Relaxed structures from a DFT study of these cases:
- the reaction O-H* + MoO2Cl2 → O-MoO2Cl* + HCl at a full inhibitor layer of (dimethylamino)trimethylsilane (bound by SiMe3(NMe2) + H* → SiC3H9* + C2H7N; 3.9 per nm²), less one molecule per cell, on amorphous Ta2O5 with 4.7 OH per nm²
- MoO2Cl2 adsorbed on a full inhibitor layer of (dimethylamino)trimethylsilane (bound by SiMe3(NMe2) + H* → SiC3H9* + C2H7N; 3.9 per nm²), less one molecule per cell, on amorphous Ta2O5 with 4.7 OH per nm²
- the reaction O-[C3H9Si]* + MoO2Cl2 → O-MoOCl2(O[C3H9Si])* at a full inhibitor layer of (dimethylamino)trimethylsilane (bound by SiMe3(NMe2) + H* → SiC3H9* + C2H7N; 3.9 per nm²), less one molecule per cell, on amorphous Ta2O5 with 4.7 OH per nm²
- the reaction O-[C3H9Si]* + MoO2Cl2 → O-MoOCl2(O[C3H9Si])* at a full inhibitor layer of (dimethylamino)trimethylsilane (bound by SiMe3(NMe2) + H* → SiC3H9* + C2H7N; 3.9 per nm²) on amorphous Ta2O5 with 4.7 OH per nm²
- MoO2Cl2 adsorbed on a full inhibitor layer of (dimethylamino)trimethylsilane (bound by SiMe3(NMe2) + H* → SiC3H9* + C2H7N; 3.9 per nm²) on amorphous Ta2O5 with 4.7 OH per nm²
- the reaction O-H* + MoO2Cl2 → O-MoO2Cl* + HCl at a full inhibitor layer of (dimethylamino)trimethylsilane (bound by SiMe3(NMe2) + H* → SiC3H9* + C2H7N; 3.9 per nm²) on amorphous Ta2O5 with 4.7 OH per nm²

They can include metastable forms and reference structures, such as a clean host or a free molecule. Learned potentials proposed many of the starting structures, and made any amorphous part.

A slab (C15Cl2H52MoO68Si5Ta24), relaxed in r2SCAN+rVV10 with the first 49 atoms held:
167
Lattice="11.1278 0 0 -0.443 11.4116 0 0 0 30" pbc="T T F"
H 3.724 9.519 6
H 2.882 7.387 6.176
O 2.842 9.295 6.318
O 2.924 6.495 6.567
H 0.595 9.244 6.573
H 1.854 0.684 7.546
O 0.745 9.534 7.479
H 6.773 5.905 7.679
O 9.882 7.999 7.74
O 7.698 6.181 7.752
O 4.599 10.291 7.785
O 2.536 0.328 8.125
O 4.84 5.154 8.054
Ta 2.679 9.712 8.248
Ta 3.183 6.081 8.387
O 7.596 0.341 8.471
O 9.711 10.951 8.577
H 5.228 4.593 8.747
O 1.61 5.16 8.701
O 10.525 2.332 8.774
O 10.202 5.142 8.752
Ta 9.133 6.652 8.841
O 3.209 7.957 8.753
Ta 5.841 0.005 9.033
O 1.934 2.64 8.963
Ta 10.502 9.309 9.037
O 4.866 1.625 9.154
Ta 9.224 1.087 9.33
Ta 0.371 3.85 9.551
O 7.918 2.576 9.663
O 1.227 9.525 9.707
Ta 3.028 1.444 9.814
O 8.508 8.423 9.819
O 3.427 10.754 9.916
O -0.254 7.551 10.129
O 3.652 5.793 10.381
O 8.093 5.995 10.474
O 5.946 4.169 10.618
O 5.814 10.594 10.649
Ta 7.89 4.029 10.814
O 9.86 3.814 10.904
O 9.649 0.663 11.041
O 5.704 8.032 10.97
O 10.435 9.963 11.014
O 1.763 1.004 11.234
O 3.557 2.826 11.165
O 1.224 3.877 11.188
Ta 7.494 7.897 11.373
O 2.809 8.551 11.393
Ta 4.323 4.6 11.555
Ta 0.795 8.399 11.576
Ta 4.357 9.527 11.57
Ta -0.204 11.407 12.192
O -0.072 2.032 12.549
O 1.313 6.809 12.501
O 7.69 9.403 12.463
O 3.745 11.166 12.523
O 7.968 3.484 12.571
Ta 1.9 2.755 12.721
O 10.214 8.052 12.712
O 0.992 9.98 12.722
O 5.384 5.443 12.925
Ta 9.978 3.558 13.02
O 2.909 4.635 12.971
O 9.901 5.4 12.986
O 7.677 6.807 13.006
O 4.84 9.005 13.353
O 3.535 2.283 13.641
O 9.679 11.097 13.641
O 1.583 0.875 13.756
O 0.744 3.927 13.832
Ta 3.431 0.388 14.07
Ta 1.83 5.867 14.141
Ta 9.635 6.97 14.085
O 6.721 11.394 14.118
Ta 8.197 10.162 14.162
Ta 6.515 5.898 14.352
O 2.966 7.296 14.608
O 9.286 3.135 14.758
O 0.141 6.588 14.906
O 8.654 8.476 14.909
O 2.934 10.092 15.043
Ta 4.215 8.677 15.131
O 8.341 5.668 15.217
O 5.654 7.213 15.233
O 6.312 4.252 15.334
O 4.837 0.874 15.37
H 0.064 11.245 15.524
H -0.254 9.518 15.629
O 2.364 5.032 15.802
Ta 6.518 0.291 15.892
H 1.649 1.894 15.911
Ta 8 3.753 16.042
H 10.771 4.05 15.959
O 5.497 9.868 15.998
O 8.081 10.832 16.123
C -0.203 10.439 16.205
O 7.346 2.007 16.298
H 3.321 2.288 16.377
H 1.09 8.069 16.418
H 10.334 1.803 16.682
C 2.277 2.319 16.697
H 0.61 10.327 16.914
Si 1.794 4.089 17.022
C -0.035 4.325 16.958
H 10.814 5.361 17.139
O 3.978 8.133 17.237
Si 9.406 10.902 17.155
H 2.502 10.85 17.29
H 1.259 6.712 17.505
C 1.183 7.794 17.464
O 7.158 8.138 17.484
C 10.097 1.265 17.601
H 2.17 1.7 17.59
H 10.608 3.683 17.678
O 8.282 4.133 17.869
O 6.229 0.224 18.033
Cl 5.342 5.671 18.002
H 0.27 8.102 17.977
H 9.237 1.739 18.067
H 4.633 2.493 18.216
Si 2.663 8.565 18.227
H 10.953 1.369 18.273
Mo 5.743 7.935 18.341
C 2.53 10.417 18.288
H 5.656 10.655 18.289
H 6.179 3.299 18.467
H 8.969 6.831 18.452
H 9.35 8.816 18.485
C 9.193 9.873 18.682
C 2.3 4.506 18.773
H 1.625 10.717 18.827
H 3.38 10.834 18.812
C 5.421 2.693 18.949
H 3.357 4.697 18.912
O 5.327 9.482 19.01
H 10.52 6.292 19.105
H 8.206 9.976 19.129
H 1.741 5.354 19.169
C 9.444 6.306 19.282
H 2.042 3.638 19.388
Si 8.786 4.574 19.418
H 9.93 10.196 19.425
Si 6.032 1.064 19.525
H -0.045 3.509 19.629
H 8.529 1.019 19.842
H 4.983 3.271 19.761
H 3.346 6.888 19.986
C 2.903 7.886 19.956
C 10.14 3.519 20.166
H 9.254 6.875 20.193
C 7.638 0.805 20.427
H 9.84 2.493 20.371
H 6.466 4.822 20.371
H 1.904 7.791 20.395
H 3.732 0.638 20.478
Cl 6.464 7.4 20.485
H 3.488 8.541 20.6
C 4.766 0.413 20.736
C 7.418 4.398 20.667
H 7.225 11.156 20.698
H 7.277 3.352 20.933
H 4.418 10.763 20.959
H 10.332 3.991 21.137
H 7.684 1.367 21.36
H 7.75 4.922 21.568
H 4.992 0.962 21.659

A slab (C15Cl2H52MoO68Si5Ta24), relaxed in r2SCAN+rVV10 with the first 49 atoms held:
167
Lattice="11.1278 0 0 -0.443 11.4116 0 0 0 30" pbc="T T F"
H 3.724 9.519 6
H 2.882 7.387 6.176
O 2.842 9.295 6.318
O 2.924 6.495 6.567
H 0.595 9.244 6.573
H 1.854 0.684 7.546
O 0.745 9.534 7.479
H 6.773 5.905 7.679
O 9.882 7.999 7.74
O 7.698 6.181 7.752
O 4.599 10.291 7.785
O 2.536 0.328 8.125
O 4.84 5.154 8.054
Ta 2.679 9.712 8.248
Ta 3.183 6.081 8.387
O 7.596 0.341 8.471
O 9.711 10.951 8.577
H 5.228 4.593 8.747
O 1.61 5.16 8.701
O 10.525 2.332 8.774
O 10.202 5.142 8.752
Ta 9.133 6.652 8.841
O 3.209 7.957 8.753
Ta 5.841 0.005 9.033
O 1.934 2.64 8.963
Ta 10.502 9.309 9.037
O 4.866 1.625 9.154
Ta 9.224 1.087 9.33
Ta 0.371 3.85 9.551
O 7.918 2.576 9.663
O 1.227 9.525 9.707
Ta 3.028 1.444 9.814
O 8.508 8.423 9.819
O 3.427 10.754 9.916
O -0.254 7.551 10.129
O 3.652 5.793 10.381
O 8.093 5.995 10.474
O 5.946 4.169 10.618
O 5.814 10.594 10.649
Ta 7.89 4.029 10.814
O 9.86 3.814 10.904
O 9.649 0.663 11.041
O 5.704 8.032 10.97
O 10.435 9.963 11.014
O 1.763 1.004 11.234
O 3.557 2.826 11.165
O 1.224 3.877 11.188
Ta 7.494 7.897 11.373
O 2.809 8.551 11.393
Ta 4.323 4.6 11.554
Ta 0.795 8.399 11.576
Ta 4.357 9.527 11.57
Ta -0.204 11.408 12.19
O -0.073 2.032 12.549
O 1.313 6.81 12.503
O 7.69 9.403 12.463
O 3.744 11.166 12.522
O 7.968 3.485 12.572
Ta 1.899 2.755 12.72
O 10.217 8.053 12.715
O 0.994 9.981 12.721
O 5.384 5.443 12.925
Ta 9.979 3.56 13.02
O 2.909 4.635 12.972
O 9.903 5.401 12.985
O 7.679 6.807 13.006
O 4.839 9.005 13.353
O 3.533 2.282 13.641
O 9.679 11.095 13.642
O 1.581 0.875 13.756
O 0.744 3.926 13.833
Ta 3.428 0.386 14.068
Ta 1.832 5.868 14.142
Ta 9.636 6.97 14.086
O 6.722 11.396 14.116
Ta 8.197 10.162 14.161
Ta 6.516 5.898 14.35
O 2.966 7.296 14.612
O 9.289 3.138 14.759
O 0.141 6.586 14.908
O 8.654 8.476 14.91
O 2.933 10.092 15.043
Ta 4.217 8.678 15.131
O 8.343 5.669 15.216
O 5.655 7.215 15.233
O 6.313 4.253 15.333
O 4.835 0.875 15.366
H 0.063 11.238 15.528
H -0.26 9.511 15.634
O 2.365 5.028 15.802
Ta 6.517 0.294 15.887
H 1.638 1.884 15.918
Ta 8.001 3.754 16.04
H 10.769 4.063 15.967
O 5.497 9.87 15.996
O 8.078 10.831 16.124
C -0.208 10.433 16.209
O 7.347 2.008 16.297
H 3.314 2.279 16.369
H 1.087 8.063 16.42
H 10.317 1.804 16.682
C 2.273 2.313 16.696
H 0.603 10.318 16.92
Si 1.796 4.084 17.022
C -0.032 4.326 16.967
H 10.818 5.359 17.16
O 3.979 8.137 17.239
Si 9.401 10.899 17.157
H 2.481 10.842 17.285
H 1.253 6.708 17.511
C 1.18 7.79 17.466
O 7.159 8.145 17.493
C 10.09 1.264 17.603
H 2.174 1.697 17.593
H 10.613 3.676 17.682
O 8.285 4.137 17.867
O 6.215 0.229 18.027
Cl 5.344 5.677 17.998
H 0.268 8.102 17.978
H 9.228 1.731 18.073
H 4.65 2.528 18.187
Si 2.66 8.563 18.227
H 10.949 1.372 18.27
Mo 5.743 7.94 18.346
C 2.526 10.414 18.283
H 5.649 10.66 18.287
H 8.994 6.823 18.44
H 6.206 3.307 18.455
H 9.345 8.82 18.5
C 9.189 9.878 18.69
C 2.316 4.491 18.771
H 1.631 10.716 18.837
H 3.384 10.834 18.789
C 5.434 2.713 18.926
H 3.379 4.653 18.904
O 5.328 9.487 19.018
H 10.528 6.287 19.134
H 8.202 9.986 19.138
H 1.783 5.355 19.171
C 9.448 6.305 19.286
H 2.038 3.629 19.386
Si 8.785 4.575 19.418
H 9.927 10.207 19.429
Si 6.009 1.076 19.511
H -0.043 3.526 19.645
H 4.997 3.294 19.736
H 8.499 1.014 19.871
H 3.349 6.89 19.986
C 2.902 7.886 19.956
C 10.133 3.514 20.167
H 9.239 6.883 20.187
H 9.841 2.48 20.344
H 3.686 0.716 20.416
C 7.597 0.796 20.438
H 6.463 4.821 20.37
H 1.904 7.786 20.396
Cl 6.458 7.4 20.491
H 3.487 8.542 20.6
C 4.705 0.457 20.699
C 7.415 4.397 20.664
H 7.175 11.144 20.696
H 7.276 3.35 20.927
H 4.318 10.804 20.923
H 10.305 3.966 21.152
H 7.63 1.348 21.378
H 4.928 0.999 21.626
H 7.746 4.919 21.567

A slab (C15Cl2H52MoO68Si5Ta24), relaxed in r2SCAN+rVV10 with the first 49 atoms held:
167
Lattice="11.1278 0 0 -0.443 11.4116 0 0 0 30" pbc="T T F"
H 3.724 9.519 6
H 2.882 7.387 6.176
O 2.842 9.295 6.318
O 2.924 6.495 6.567
H 0.595 9.244 6.573
H 1.854 0.684 7.546
O 0.745 9.534 7.479
H 6.773 5.905 7.679
O 9.882 7.999 7.74
O 7.698 6.181 7.752
O 4.599 10.291 7.785
O 2.536 0.328 8.125
O 4.84 5.154 8.054
Ta 2.679 9.712 8.248
Ta 3.183 6.081 8.387
O 7.596 0.341 8.471
O 9.711 10.951 8.577
H 5.228 4.593 8.747
O 1.61 5.16 8.701
O 10.525 2.332 8.774
O 10.202 5.142 8.752
Ta 9.133 6.652 8.841
O 3.209 7.957 8.753
Ta 5.841 0.005 9.033
O 1.934 2.64 8.963
Ta 10.502 9.309 9.037
O 4.866 1.625 9.154
Ta 9.224 1.087 9.33
Ta 0.371 3.85 9.551
O 7.918 2.576 9.663
O 1.227 9.525 9.707
Ta 3.028 1.444 9.814
O 8.508 8.423 9.819
O 3.427 10.754 9.916
O -0.254 7.551 10.129
O 3.652 5.793 10.381
O 8.093 5.995 10.474
O 5.946 4.169 10.618
O 5.814 10.594 10.649
Ta 7.89 4.029 10.814
O 9.86 3.814 10.904
O 9.649 0.663 11.041
O 5.704 8.032 10.97
O 10.435 9.963 11.014
O 1.763 1.004 11.234
O 3.557 2.826 11.165
O 1.224 3.877 11.188
Ta 7.494 7.897 11.373
O 2.809 8.551 11.393
Ta 4.316 4.609 11.553
Ta 0.798 8.395 11.577
Ta 4.364 9.52 11.574
Ta -0.222 11.399 12.219
O 1.285 6.789 12.5
O 7.67 9.396 12.476
O 3.766 11.174 12.522
O -0.042 2.034 12.563
O 8.002 3.535 12.599
Ta 1.946 2.715 12.711
O 10.222 8.078 12.723
O 0.977 9.971 12.735
O 5.399 5.515 12.843
Ta 10.026 3.594 12.999
O 2.932 4.603 12.981
O 9.989 5.427 13.016
O 7.753 6.804 12.972
O 4.827 8.999 13.342
O 9.609 11.139 13.63
O 3.571 2.254 13.685
O 1.621 0.85 13.757
O 0.787 3.907 13.828
Ta 3.47 0.354 14.088
Ta 1.721 5.79 14.135
Ta 9.641 7.03 14.111
Ta 8.114 10.203 14.173
O 6.618 11.32 14.241
Ta 6.543 5.918 14.265
O 2.984 7.188 14.485
O 9.422 3.194 14.796
O 8.643 8.512 14.938
O 0.133 6.641 14.965
O 2.929 10.013 15.009
O 5.693 7.254 15.096
Ta 4.115 8.537 15.076
O 6.315 4.287 15.224
O 8.36 5.687 15.166
O 4.791 0.733 15.501
H 0.156 0.285 15.653
H -0.196 9.936 15.723
O 2.241 5.064 15.825
Ta 8.016 3.779 15.919
H 1.817 1.871 15.952
Ta 6.5 0.327 16.149
H 4.505 3.101 16.083
O 5.53 9.712 16.106
O 7.323 2.036 16.165
O 7.991 10.829 16.183
H 0.404 2.832 16.312
C -0.323 10.837 16.321
H 1.429 8.674 16.539
H 6.123 9.124 16.621
C 1.375 2.525 16.704
O 3.98 7.822 17.017
H 0.533 10.92 16.987
C 4.207 3.395 17.087
Si 2.46 3.989 17.06
H 2.548 10.844 17.068
H 9.982 1.96 17.308
Si 9.239 10.942 17.299
H 4.912 4.134 17.465
C 1.082 8.323 17.509
H 0 8.419 17.516
H 1.217 1.928 17.604
H 1.322 7.264 17.578
H 4.263 2.506 17.722
O 8.388 4.176 17.695
H 10.825 5.75 17.666
Cl 6.788 7.437 17.726
H 9.461 6.838 17.804
C 9.658 1.223 18.039
O 6.338 0.275 18.076
C 2.682 10.83 18.146
H 9.171 8.662 18.248
H 3.755 10.851 18.326
H 8.698 1.534 18.439
C 10.104 6.163 18.371
H 2.709 0.338 18.558
C 8.973 9.667 18.607
C 1.94 4.669 18.721
Mo 4.609 7.518 18.694
H 10.383 1.243 18.856
H 6.83 3.092 18.92
H 0.891 4.464 18.909
H 2.097 5.737 18.854
Si 1.897 9.301 18.866
H 7.934 9.69 18.935
Si 9.023 4.862 19.103
O 4.508 5.891 19.059
H 10.645 6.744 19.118
O 3.091 8.26 19.44
H 2.523 4.162 19.496
H 9.598 9.848 19.48
H 10.759 3.097 19.648
Si 6.293 0.78 19.682
C 6.262 2.639 19.73
H 5.249 3.039 19.676
H 6.71 5.415 19.872
C 9.943 3.617 20.139
C 7.726 5.57 20.229
H 8.73 0.492 20.324
H 7.869 6.645 20.343
H 0.281 10.584 20.254
H 3.888 0.79 20.367
C 0.916 9.707 20.395
Cl 5.762 8.465 20.501
H 9.258 2.874 20.554
H 4.135 10.585 20.637
C 4.786 0.242 20.652
C 7.752 0.209 20.705
H 6.691 2.976 20.676
H 0.292 8.88 20.737
H 7.309 10.548 20.885
H 10.362 4.178 20.981
H 7.802 5.111 21.218
H 1.625 9.945 21.192
H 5.011 0.509 21.69
H 7.625 0.698 21.677

A slab (C12Cl2H44MoO68Si4Ta24), relaxed in r2SCAN+rVV10 with the first 49 atoms held:
155
Lattice="11.1278 0 0 -0.443 11.4116 0 0 0 30" pbc="T T F"
H 3.724 9.519 6
H 2.882 7.387 6.176
O 2.842 9.295 6.318
O 2.924 6.495 6.567
H 0.595 9.244 6.573
H 1.854 0.684 7.546
O 0.745 9.534 7.479
H 6.773 5.905 7.679
O 9.882 7.999 7.74
O 7.698 6.181 7.752
O 4.599 10.291 7.785
O 2.536 0.328 8.125
O 4.84 5.154 8.054
Ta 2.679 9.712 8.248
Ta 3.183 6.081 8.387
O 7.596 0.341 8.471
O 9.711 10.951 8.577
H 5.228 4.593 8.747
O 1.61 5.16 8.701
O 10.525 2.332 8.774
O 10.202 5.142 8.752
Ta 9.133 6.652 8.841
O 3.209 7.957 8.753
Ta 5.841 0.005 9.033
O 1.934 2.64 8.963
Ta 10.502 9.309 9.037
O 4.866 1.625 9.154
Ta 9.224 1.087 9.33
Ta 0.371 3.85 9.551
O 7.918 2.576 9.663
O 1.227 9.525 9.707
Ta 3.028 1.444 9.814
O 8.508 8.423 9.819
O 3.427 10.754 9.916
O -0.254 7.551 10.129
O 3.652 5.793 10.381
O 8.093 5.995 10.474
O 5.946 4.169 10.618
O 5.814 10.594 10.649
Ta 7.89 4.029 10.814
O 9.86 3.814 10.904
O 9.649 0.663 11.041
O 5.704 8.032 10.97
O 10.435 9.963 11.014
O 1.763 1.004 11.234
O 3.557 2.826 11.165
O 1.224 3.877 11.188
Ta 7.494 7.897 11.373
O 2.809 8.551 11.393
Ta 4.321 4.613 11.556
Ta 0.811 8.399 11.569
Ta 4.374 9.513 11.62
Ta -0.207 11.402 12.196
O -0.067 2.029 12.541
O 1.269 6.783 12.493
O 7.704 9.402 12.47
O 3.738 11.198 12.507
O 7.998 3.501 12.588
Ta 1.93 2.722 12.702
O 10.213 8.09 12.724
O 0.992 9.975 12.726
O 5.362 5.532 12.892
Ta 10.025 3.584 12.983
O 2.919 4.613 12.968
O 9.937 5.431 12.975
O 7.692 6.827 12.999
O 4.814 9.021 13.376
O 9.67 11.108 13.648
O 1.586 0.862 13.727
O 3.532 2.278 13.673
O 0.758 3.922 13.798
Ta 3.423 0.358 14.066
Ta 1.755 5.798 14.121
Ta 9.653 6.995 14.08
Ta 8.203 10.148 14.172
O 6.64 11.266 14.159
Ta 6.481 5.975 14.326
O 3.005 7.182 14.47
O 9.419 3.184 14.782
O 0.132 6.611 14.946
O 8.662 8.485 14.954
O 2.931 10.085 15.027
O 8.325 5.696 15.146
Ta 4.063 8.551 15.207
O 6.283 4.32 15.27
O 5.666 7.273 15.281
O 4.847 0.838 15.376
H 0.408 0.089 15.637
H -0.124 9.748 15.71
O 2.217 4.97 15.796
Ta 6.537 0.343 15.919
H 1.078 2.13 15.879
Ta 8.022 3.8 15.886
O 8.092 10.892 16.12
H 2.788 1.699 16.173
O 7.318 2.057 16.2
O 5.501 9.824 16.221
C -0.186 10.659 16.31
C 1.902 2.186 16.589
H 4.729 3.427 16.923
O 3.571 8.141 16.984
H 0.656 10.644 17.005
Si 2.339 3.932 17.072
H 5.621 9.475 17.134
H 0.503 8.361 17.178
Si 9.351 10.839 17.253
H 0.933 6.676 17.397
H 1.622 1.623 17.483
H 10.122 1.862 17.492
O 8.511 4.256 17.617
C 4.095 3.906 17.674
H 7.51 7.11 17.675
H 9.305 8.459 17.809
H 4.486 4.905 17.861
H 6.041 6.166 17.891
C 0.944 7.651 17.876
O 6.25 0.456 18.019
H 0.128 4.44 18.063
C 9.81 1.054 18.158
H 6.172 1.397 18.233
H 2.967 10.694 18.192
C 1.148 4.349 18.445
C 6.955 6.495 18.388
Si 2.64 8.22 18.35
C 9.086 9.376 18.36
H 8.839 1.31 18.582
H 4.146 3.331 18.602
H 8.068 9.311 18.737
H 0.309 7.621 18.763
O 5.729 9.465 18.861
C 2.52 10.004 18.914
H 10.526 1.011 18.984
Si 7.988 5.081 19
H 1.379 5.253 19.003
H 1.477 10.305 19.046
H 1.156 3.512 19.15
H 6.659 7.148 19.212
H 9.761 9.422 19.219
H 6.156 3.495 19.441
H 3.506 6.132 19.402
H 10.08 6.341 19.361
C 3.395 7.177 19.693
H 2.994 10.152 19.885
Mo 5.738 10.824 19.905
C 7.028 3.848 19.991
C 9.455 5.677 19.956
H 4.377 7.56 19.973
H 7.643 2.984 20.257
H 10.075 4.853 20.313
O 7.33 11.187 20.285
Cl 4.772 1.238 20.359
H 2.765 7.209 20.586
H 9.103 6.238 20.826
H 6.658 4.286 20.922
Cl 5.032 9.808 21.831

A slab (C12Cl2H44MoO68Si4Ta24), relaxed in r2SCAN+rVV10 with the first 49 atoms held:
155
Lattice="11.1278 0 0 -0.443 11.4116 0 0 0 30" pbc="T T F"
H 3.724 9.519 6
H 2.882 7.387 6.176
O 2.842 9.295 6.318
O 2.924 6.495 6.567
H 0.595 9.244 6.573
H 1.854 0.684 7.546
O 0.745 9.534 7.479
H 6.773 5.905 7.679
O 9.882 7.999 7.74
O 7.698 6.181 7.752
O 4.599 10.291 7.785
O 2.536 0.328 8.125
O 4.84 5.154 8.054
Ta 2.679 9.712 8.248
Ta 3.183 6.081 8.387
O 7.596 0.341 8.471
O 9.711 10.951 8.577
H 5.228 4.593 8.747
O 1.61 5.16 8.701
O 10.525 2.332 8.774
O 10.202 5.142 8.752
Ta 9.133 6.652 8.841
O 3.209 7.957 8.753
Ta 5.841 0.005 9.033
O 1.934 2.64 8.963
Ta 10.502 9.309 9.037
O 4.866 1.625 9.154
Ta 9.224 1.087 9.33
Ta 0.371 3.85 9.551
O 7.918 2.576 9.663
O 1.227 9.525 9.707
Ta 3.028 1.444 9.814
O 8.508 8.423 9.819
O 3.427 10.754 9.916
O -0.254 7.551 10.129
O 3.652 5.793 10.381
O 8.093 5.995 10.474
O 5.946 4.169 10.618
O 5.814 10.594 10.649
Ta 7.89 4.029 10.814
O 9.86 3.814 10.904
O 9.649 0.663 11.041
O 5.704 8.032 10.97
O 10.435 9.963 11.014
O 1.763 1.004 11.234
O 3.557 2.826 11.165
O 1.224 3.877 11.188
Ta 7.494 7.897 11.373
O 2.809 8.551 11.393
Ta 4.313 4.601 11.549
Ta 0.809 8.407 11.572
Ta 4.366 9.52 11.584
Ta -0.208 11.398 12.205
O 1.308 6.819 12.532
O 7.666 9.398 12.492
O 3.766 11.199 12.512
O -0.066 2.025 12.58
O 7.991 3.51 12.592
Ta 1.931 2.734 12.716
O 10.216 8.072 12.714
O 1 9.977 12.72
O 5.376 5.49 12.878
Ta 10.004 3.584 13.013
O 2.916 4.638 12.969
O 9.929 5.422 12.995
O 7.695 6.824 13.006
O 4.819 8.987 13.324
O 9.689 11.02 13.638
O 1.641 0.877 13.736
O 3.571 2.312 13.669
O 0.761 3.935 13.805
O 7.311 0.194 14.105
Ta 3.496 0.405 14.076
Ta 1.757 5.813 14.148
Ta 9.64 7.015 14.093
Ta 8.154 10.173 14.186
Ta 6.503 5.901 14.303
O 2.956 7.256 14.64
O 9.398 3.221 14.825
O 0.119 6.589 14.952
O 8.69 8.499 14.978
O 3.019 10.119 15.027
Ta 4.154 8.588 15.145
O 8.329 5.708 15.174
O 6.334 4.241 15.261
O 5.618 7.136 15.26
O 4.981 0.814 15.35
H 0.605 0.026 15.513
O 6.074 9.68 15.575
H -0.106 9.714 15.728
O 2.244 4.96 15.781
Ta 6.702 0.437 15.9
H 1.577 2.054 16.033
Ta 8.046 3.849 15.989
O 8.248 11.004 16.115
H 3.356 1.969 16.271
H 6.476 9.139 16.272
C -0.048 10.668 16.253
O 7.373 2.1 16.43
H 1.125 8.367 16.629
C 2.404 2.256 16.717
H 10.439 2.102 16.907
H 0.803 10.625 16.934
Si 2.488 4.066 17.148
O 4.066 8.555 17.071
Si 9.548 11.115 17.188
H 4.945 3.989 17.299
H 7.768 7.432 17.282
H 1.416 6.805 17.356
H 2.267 1.656 17.618
C 1.357 7.87 17.568
O 8.415 4.482 17.697
H 4.326 5.609 17.671
H 6.199 6.729 17.71
C 10.201 1.458 17.759
C 4.156 4.539 17.813
O 5.876 11.209 17.798
H 5.591 10.294 17.937
H 0.157 4.384 17.962
C 7.173 7.023 18.105
H 2.862 11.038 18.07
H 0.518 8.045 18.247
H 9.345 1.862 18.295
Si 2.923 8.549 18.29
H 9.271 8.92 18.277
H 11.062 1.497 18.433
C 1.155 4.404 18.407
C 9.252 9.959 18.611
H 7.009 7.818 18.839
C 2.621 10.31 18.847
O 4.807 1.701 18.856
H 4.226 4.314 18.878
H 1.275 5.358 18.918
Si 8.06 5.6 18.919
H 10.324 6.59 18.917
H 8.299 10.139 19.111
H 1.567 10.44 19.107
H 1.188 3.619 19.168
O 7.482 1.745 19.404
H 10.043 10.081 19.357
H 3.276 6.455 19.588
Mo 6.046 0.923 19.699
C 9.651 6.179 19.669
C 3.513 7.51 19.721
H 3.196 10.556 19.741
H 6.138 4.292 19.769
H 4.591 7.597 19.869
C 7.013 4.775 20.203
H 10.173 5.373 20.185
H 9.435 6.967 20.397
Cl 5.831 10.099 20.432
H 3.031 7.848 20.643
H 7.578 4.02 20.751
H 6.661 5.522 20.921
Cl 5.542 1.57 21.827
